Relaxed structures: Fm-3m SnTe(100) on I4/mmm CaO2(001)

1 cell of SnTe(100) on 2 of CaO2(001), with [01-1] along [110]; the film is strained by +3.3% and +3.3% in the plane and −0.5% along its normal. The learned potential PET-MAD placed the film on the substrate, for up to three pairs of terminations. DFT then relaxed up to 6 Å on each side of the interface, with the rest of the substrate held and the rest of the film rigid, and the same atoms of each slab alone.

The interface (12 Ca, 24 O, 7 Sn and 7 Te atoms), relaxed in r2SCAN+rVV10:
50
Lattice="3.2731 3.2731 0 -3.2731 3.2731 0 0 0 53.76" pbc="T T F"
O -0.003 3.264 6.848
O -0.002 6.537 6.848
Ca -1.639 4.902 7.67
Ca 1.634 4.902 7.67
O 0 3.267 8.357
O 0 6.54 8.357
O 1.622 1.641 10.21
O 1.622 4.914 10.21
Ca -0.01 3.274 10.971
Ca 3.264 3.274 10.971
O -1.637 1.637 11.707
O 1.637 1.637 11.707
O 0 0 13.521
O 0 3.273 13.521
Ca -1.637 1.637 14.272
Ca 1.637 1.637 14.272
O 0 0 15.024
O 0 3.273 15.024
O -1.637 1.637 16.837
O 1.637 1.637 16.837
Ca 0 0 17.589
Ca 0 3.273 17.589
O -1.637 1.637 18.341
O 1.637 1.637 18.341
O 0 0 20.154
O 0 3.273 20.154
Ca -1.598 1.602 20.795
Ca -1.594 4.862 21.144
O 0.067 3.215 21.636
O 0.081 6.457 21.635
O 1.654 4.865 23.447
O 1.596 1.603 23.551
Ca 0.007 3.271 24.093
Ca 0.016 6.462 24.08
O -1.409 1.572 24.935
O -0.942 4.802 25.789
Sn -1.145 5.133 27.672
Te -0.805 1.544 27.816
Sn -0.735 1.496 30.781
Te -0.558 4.59 30.815
Te -0.472 1.248 34.036
Sn -0.472 4.521 34.036
Sn -0.472 1.248 37.19
Te -0.472 4.521 37.19
Te -0.472 1.248 40.343
Sn -0.472 4.521 40.343
Te -0.509 4.385 43.626
Sn -0.475 1.253 43.663
Sn -0.45 4.645 46.594
Te -0.5 1.1 46.659

The strained slab of Fm-3m SnTe(100) alone (7 Sn and 7 Te atoms), relaxed in r2SCAN+rVV10:
14
Lattice="3.2731 3.2731 0 -3.2731 3.2731 0 0 0 32" pbc="T T F"
Te -0.404 1.194 6.539
Sn -0.621 4.682 6.648
Sn -0.527 1.321 9.524
Te -0.414 4.482 9.591
Te -0.501 1.299 12.844
Sn -0.501 4.572 12.844
Sn -0.501 1.299 15.997
Te -0.501 4.572 15.997
Te -0.501 1.299 19.15
Sn -0.501 4.572 19.15
Te -0.538 4.436 22.433
Sn -0.504 1.304 22.471
Sn -0.479 4.696 25.402
Te -0.529 1.151 25.467
